Relaxed crystal structures

AgMnF6 (P-1), relaxed in r2SCAN+U:
{"group": "P-1", "cell": {"a": 5.58, "b": 5.682, "c": 5.296, "alpha": 55.73, "beta": 54.24, "gamma": 51.68}, "sites": [["Ag", "1a", 0, 0, 0], ["Mn", "1h", 0.5, 0.5, 0.5], ["F", "2i", 0.5516, 0.851, 0.3094], ["F", "2i", 0.267, 0.5697, 0.8948], ["F", "2i", 0.8804, 0.2741, 0.5746]]}

NiMnF8 (C2/m), relaxed in r2SCAN+U:
{"group": "C2/m", "cell": {"a": 9.889, "b": 5.196, "c": 4.593, "beta": 91.95}, "sites": [["Ni", "2a", 0, 0, 0], ["Mn", "2d", 0, 0.5, 0.5], ["F", "4i", 0.1504, 0, 0.1981], ["F", "4i", 0.3514, 0, 0.6976], ["F", "8j", 0.0737, 0.2537, 0.7428]]}

CoMnF8 (P-1), relaxed in r2SCAN+U:
{"group": "P-1", "cell": {"a": 5.237, "b": 4.771, "c": 5.51, "alpha": 88.54, "beta": 119.75, "gamma": 89.97}, "sites": [["Co", "1a", 0, 0, 0], ["Mn", "1e", 0.5, 0.5, 0], ["F", "2i", 0.2357, 0.7991, 0.876], ["F", "2i", 0.2723, 0.31, 0.1191], ["F", "2i", 0.1939, 0.8534, 0.3204], ["F", "2i", 0.6951, 0.6462, 0.3299]]}

CoMnF8 (P-1), relaxed in r2SCAN:
{"group": "P-1", "cell": {"a": 5.225, "b": 4.767, "c": 5.518, "alpha": 89.03, "beta": 119.79, "gamma": 89.98}, "sites": [["Co", "1a", 0, 0, 0], ["Mn", "1e", 0.5, 0.5, 0], ["F", "2i", 0.2348, 0.7971, 0.8761], ["F", "2i", 0.2726, 0.3108, 0.1188], ["F", "2i", 0.194, 0.8572, 0.3192], ["F", "2i", 0.6951, 0.6499, 0.3286]]}

MnFeF8 (C2/m), relaxed in r2SCAN+U:
{"group": "C2/m", "cell": {"a": 9.707, "b": 5.359, "c": 4.631, "beta": 91.37}, "sites": [["Mn", "2a", 0, 0, 0], ["Fe", "2d", 0, 0.5, 0.5], ["F", "4i", 0.1543, 0, 0.8144], ["F", "4i", 0.346, 0, 0.3166], ["F", "8j", 0.0705, 0.2448, 0.245]]}
